Relaxed structures from a DFT study of a free-standing (110) film of 8 cation layers cut from monoclinic (P21/c) HfO2; at -1.5% biaxial strain, bare

They can include metastable forms, forms that only their symmetry keeps from distorting, and reference structures, such as a clean host or a free molecule. Many lattices were held, and may come from another functional. Learned potentials proposed many of the starting structures, and made any amorphous part.

A bulk crystal (HfO2), relaxed in r2SCAN+rVV10 with the lattice of the film's plane held:
{"group": "P-1", "cell": {"a": 5.051, "b": 5.17, "c": 5.182, "alpha": 90.29, "beta": 91.31, "gamma": 98.93}, "sites": [["Hf", "2i", 0.275, 0.2076, 0.9593], ["Hf", "2i", 0.2792, 0.709, 0.5403], ["O", "2i", 0.0807, 0.8238, 0.8551], ["O", "2i", 0.0819, 0.3251, 0.6434], ["O", "2i", 0.4433, 0.4854, 0.2397], ["O", "2i", 0.4471, 0.9834, 0.2598]]}

A film (16 Hf and 32 O atoms), relaxed in r2SCAN+rVV10:
48
Lattice="5.1702 0 0 -0.81 7.1071 0 0 0 27.1" pbc="T T F"
O 3.334 2.001 7.01
O 0.663 1.859 7.067
O 2.157 6.236 7.148
Hf 4.668 3.522 7.392
O -0.441 5.57 7.412
Hf 4.539 0.278 7.526
O 1.2 3.867 8.448
Hf 2.066 2.058 8.671
Hf 1.236 5.848 8.844
O 3.796 3.298 9.102
O 0.782 0.398 9.156
O 3.41 0.449 9.261
O -0.122 5.278 10.648
O 2.452 5.394 10.578
O 1.985 2.564 10.728
Hf 3.85 7.026 10.904
Hf 3.746 3.693 11.111
O 4.577 1.876 11.445
O 1.278 0.222 11.996
Hf 1.25 5.514 12.377
Hf 1.191 2.159 12.565
O 3.065 6.583 12.731
O -0.042 3.908 12.825
O 2.552 3.825 12.874
O 2.477 1.68 14.226
O -0.099 1.597 14.275
O 1.154 6.029 14.369
Hf 3.839 3.346 14.535
Hf 2.969 7.098 14.722
O 3.751 5.283 15.104
O 0.452 3.628 15.656
Hf 1.284 1.812 15.989
Hf 0.369 5.585 16.196
O 3.044 2.941 16.372
O 2.578 0.11 16.522
O -0.018 0.227 16.451
O 1.62 5.056 17.838
O 4.247 5.107 17.944
O 1.233 2.207 17.998
Hf 2.983 6.764 18.256
Hf 2.964 3.447 18.429
O 3.828 1.637 18.653
Hf 0.491 5.227 19.574
Hf 0.361 1.982 19.707
O -0.509 7.042 19.687
O 4.367 3.646 20.033
O 2.064 6.375 19.952
O 1.696 3.503 20.09
